Relaxed structures: Pm-3m NdHg(110) on Fm-3m Cu(111)

4 cells of NdHg(110) on 15 of Cu(111), with [1-11] along [2-31]; the film is strained by +1.7% and −0.4% in the plane and −0.6% along its normal. The learned potential PET-MAD placed the film on the substrate, for up to three pairs of terminations. DFT then relaxed up to 6 Å on each side of the interface, with the rest of the substrate held and the rest of the film rigid, and the same atoms of each slab alone.

The interface (90 Cu, 20 Hg and 20 Nd atoms), relaxed in r2SCAN+rVV10:
130
Lattice="-1.262 6.5574 0 -12.6197 0 0 0 0 38.4" pbc="T T F"
Cu -11.357 0.724 7.277
Cu -8.833 0.724 7.277
Cu -6.309 0.724 7.277
Cu -3.785 0.724 7.277
Cu -1.261 0.724 7.277
Cu -12.619 2.909 7.277
Cu -10.095 2.909 7.277
Cu -7.571 2.909 7.277
Cu -5.047 2.909 7.277
Cu -2.523 2.909 7.277
Cu -11.357 5.095 7.277
Cu -8.833 5.095 7.277
Cu -6.309 5.095 7.277
Cu -3.785 5.095 7.277
Cu -1.261 5.095 7.277
Cu -12.62 1.452 9.304
Cu -10.096 1.452 9.304
Cu -7.572 1.452 9.304
Cu -5.048 1.452 9.304
Cu -2.524 1.452 9.304
Cu -11.358 3.638 9.304
Cu -8.834 3.638 9.304
Cu -6.31 3.638 9.304
Cu -3.786 3.638 9.304
Cu -1.262 3.638 9.304
Cu -12.62 5.824 9.304
Cu -10.096 5.824 9.304
Cu -7.572 5.824 9.304
Cu -5.048 5.824 9.304
Cu -2.524 5.824 9.304
Cu -12.615 0.002 11.337
Cu -10.091 0.002 11.337
Cu -7.567 0.002 11.337
Cu -5.043 0.002 11.337
Cu -2.519 0.002 11.337
Cu -11.353 2.188 11.337
Cu -8.829 2.188 11.337
Cu -6.305 2.188 11.337
Cu -3.781 2.188 11.337
Cu -1.257 2.188 11.337
Cu -12.615 4.374 11.337
Cu -10.091 4.374 11.337
Cu -7.567 4.374 11.337
Cu -5.043 4.374 11.337
Cu -2.519 4.374 11.337
Cu -11.358 0.733 13.386
Cu -8.812 0.733 13.386
Cu -6.295 0.732 13.395
Cu -3.772 0.734 13.401
Cu -1.262 0.746 13.399
Cu -12.598 2.92 13.386
Cu -10.087 2.922 13.392
Cu -7.561 2.921 13.405
Cu -5.049 2.927 13.391
Cu -2.517 2.916 13.395
Cu -11.353 5.116 13.404
Cu -8.834 5.109 13.383
Cu -6.296 5.101 13.393
Cu -3.766 5.102 13.39
Cu -1.25 5.108 13.395
Cu -10.085 1.433 15.386
Cu -5.036 1.488 15.43
Cu -3.806 3.62 15.433
Cu -1.23 3.627 15.405
Cu -8.833 3.665 15.434
Cu -7.583 5.794 15.409
Cu -5.008 5.807 15.428
Cu -2.513 5.869 15.435
Cu -7.545 1.444 15.458
Cu -12.634 1.456 15.453
Cu -2.538 1.468 15.515
Cu -6.316 3.645 15.508
Cu -11.351 3.664 15.456
Cu -12.63 5.846 15.476
Cu -10.096 5.833 15.477
Cu -2.507 4.361 17.298
Cu -6.304 6.546 17.295
Cu -11.317 2.148 17.393
Cu -8.851 2.207 17.382
Cu -10.054 0.018 17.549
Cu -12.646 4.415 17.549
Cu -0.027 0.029 17.615
Cu -6.31 2.128 17.578
Cu -1.233 2.238 17.57
Cu -7.54 4.335 17.621
Cu -10.122 4.352 17.558
Cu -5.014 4.375 17.593
Cu -8.784 6.503 17.551
Cu -3.795 6.54 17.596
Cu -3.781 2.181 17.679
Hg -2.03 1.317 19.985
Nd -8.343 1.447 19.976
Nd -11.813 2.962 19.981
Hg -5.5 3.068 19.988
Nd -2.659 4.61 19.953
Hg -8.988 4.76 19.965
Hg -12.439 6.212 19.963
Nd -6.131 6.335 19.95
Nd -0.283 0.548 22.601
Nd -3.765 2.202 22.604
Nd -7.242 3.882 22.6
Nd -10.708 5.489 22.601
Hg -6.616 0.587 22.693
Hg -10.067 2.213 22.72
Hg -0.918 3.843 22.7
Hg -4.388 5.485 22.678
Nd -8.339 1.386 25.276
Hg -2.03 1.386 25.276
Nd -11.81 3.025 25.276
Hg -5.5 3.025 25.276
Hg -8.97 4.665 25.276
Nd -2.661 4.665 25.276
Hg -12.441 6.304 25.276
Nd -6.131 6.304 25.276
Nd -0.29 0.562 27.988
Nd -3.761 2.202 27.988
Nd -7.231 3.841 27.988
Nd -10.702 5.48 27.988
Hg -6.6 0.565 28.249
Hg -10.07 2.204 28.249
Hg -0.921 3.844 28.249
Hg -4.391 5.483 28.249
Hg -2.037 1.37 30.709
Hg -5.507 3.009 30.709
Hg -8.977 4.649 30.709
Hg -12.448 6.288 30.709
Nd -8.351 1.373 30.917
Nd -11.821 3.012 30.917
Nd -2.672 4.651 30.917
Nd -6.142 6.291 30.917

The strained slab of Pm-3m NdHg(110) alone (20 Hg and 20 Nd atoms), relaxed in r2SCAN+rVV10:
40
Lattice="-1.262 6.5574 0 -12.6197 0 0 0 0 25.6" pbc="T T F"
Nd -8.325 1.39 7.503
Nd -11.799 3.019 7.499
Nd -2.647 4.67 7.502
Nd -6.12 6.299 7.5
Hg -2.02 1.388 7.616
Hg -5.485 3.024 7.616
Hg -8.961 4.667 7.616
Hg -12.426 6.303 7.616
Hg -6.59 0.564 10.041
Hg -10.066 2.204 10.04
Hg -0.911 3.842 10.036
Hg -4.388 5.484 10.04
Nd -0.284 0.563 10.172
Nd -3.752 2.206 10.184
Nd -7.226 3.842 10.171
Nd -10.693 5.483 10.184
Nd -8.328 1.387 12.769
Hg -2.018 1.387 12.769
Nd -11.798 3.026 12.769
Hg -5.488 3.026 12.769
Hg -8.959 4.665 12.769
Nd -2.649 4.665 12.769
Hg -12.429 6.305 12.769
Nd -6.119 6.305 12.769
Nd -0.279 0.563 15.481
Nd -3.749 2.202 15.481
Nd -7.22 3.842 15.481
Nd -10.69 5.481 15.481
Hg -6.588 0.566 15.742
Hg -10.058 2.205 15.742
Hg -0.909 3.845 15.742
Hg -4.38 5.484 15.742
Hg -2.025 1.371 18.202
Hg -5.495 3.01 18.202
Hg -8.966 4.649 18.202
Hg -12.436 6.289 18.202
Nd -8.339 1.373 18.41
Nd -11.81 3.013 18.41
Nd -2.66 4.652 18.41
Nd -6.131 6.292 18.41
